Relaxed structures: Fddd TiGe2(010) on Fm-3m SrS(100)

5 cells of TiGe2(010) on 6 of SrS(100), with [30-1] along [011]; the film is strained by +1.5% and −2.1% in the plane and +0.3% along its normal. The learned potential PET-MAD placed the film on the substrate, for up to three pairs of terminations. DFT then relaxed up to 6 Å on each side of the interface, with the rest of the substrate held and the rest of the film rigid, and the same atoms of each slab alone.

The strained slab of Fddd TiGe2(010) alone (60 Ge and 30 Ti atoms), relaxed in r2SCAN+rVV10:
90
Lattice="-8.5205 0 0 -4.2603 -12.7808 0 0 0 25.6" pbc="T T F"
Ge -10.918 -12.133 6.848
Ge -6.657 -9.577 6.848
Ge -2.397 -7.021 6.848
Ge -6.657 -4.465 6.848
Ge -2.398 -1.908 6.848
Ti -6.608 -12.14 7.541
Ti -10.868 -9.585 7.542
Ti -6.608 -7.028 7.542
Ti -2.348 -4.472 7.542
Ti -6.608 -1.916 7.542
Ge -8.756 -10.898 8.065
Ge -4.496 -8.342 8.065
Ge -8.757 -5.786 8.065
Ge -4.496 -3.23 8.066
Ge -0.236 -0.674 8.065
Ge -4.465 -10.895 8.665
Ge -8.726 -8.339 8.667
Ge -4.465 -5.782 8.667
Ge -8.726 -3.227 8.665
Ge -4.465 -0.67 8.666
Ti -10.861 -12.171 9.644
Ti -6.601 -9.614 9.644
Ti -10.861 -7.058 9.644
Ti -6.601 -4.502 9.644
Ti -2.34 -1.946 9.644
Ge -6.607 -12.166 10.29
Ge -10.867 -9.61 10.29
Ge -6.607 -7.054 10.29
Ge -2.346 -4.498 10.29
Ge -6.607 -1.942 10.29
Ge -8.737 -10.89 10.987
Ge -4.477 -8.334 10.987
Ge -8.737 -5.778 10.987
Ge -4.477 -3.222 10.987
Ge -8.737 -0.666 10.987
Ti -4.477 -10.89 11.633
Ti -8.737 -8.334 11.633
Ti -4.477 -5.777 11.633
Ti -8.737 -3.221 11.633
Ti -4.477 -0.665 11.633
Ge -10.867 -12.167 12.461
Ge -6.607 -9.611 12.461
Ge -10.867 -7.054 12.461
Ge -6.607 -4.498 12.461
Ge -2.346 -1.942 12.461
Ge -6.607 -12.166 13.145
Ge -10.867 -9.61 13.145
Ge -6.607 -7.054 13.145
Ge -2.346 -4.497 13.145
Ge -6.607 -1.941 13.145
Ti -8.739 -10.889 13.938
Ti -4.479 -8.333 13.938
Ti -8.739 -5.777 13.938
Ti -4.479 -3.22 13.938
Ti -8.739 -0.664 13.938
Ge -4.478 -10.892 14.607
Ge -8.738 -8.336 14.607
Ge -4.478 -5.78 14.607
Ge -8.738 -3.224 14.607
Ge -4.478 -0.668 14.607
Ge -10.862 -12.17 15.292
Ge -6.602 -9.614 15.292
Ge -10.862 -7.058 15.292
Ge -6.602 -4.501 15.292
Ge -2.341 -1.945 15.292
Ti -6.612 -12.168 15.915
Ti -10.872 -9.612 15.915
Ti -6.612 -7.056 15.915
Ti -2.352 -4.5 15.915
Ti -6.612 -1.944 15.915
Ge -8.741 -10.886 16.928
Ge -4.481 -8.33 16.928
Ge -8.741 -5.773 16.928
Ge -4.481 -3.217 16.928
Ge -0.221 -0.661 16.928
Ge -4.462 -10.882 17.438
Ge -8.722 -8.326 17.438
Ge -4.462 -5.77 17.438
Ge -8.722 -3.214 17.438
Ge -4.462 -0.657 17.438
Ti -10.865 -12.188 18.037
Ti -6.604 -9.632 18.037
Ti -10.865 -7.076 18.037
Ti -6.604 -4.519 18.037
Ti -2.344 -1.963 18.037
Ge -6.552 -12.193 18.71
Ge -10.812 -9.637 18.71
Ge -6.552 -7.081 18.71
Ge -2.292 -4.525 18.71
Ge -6.552 -1.969 18.71
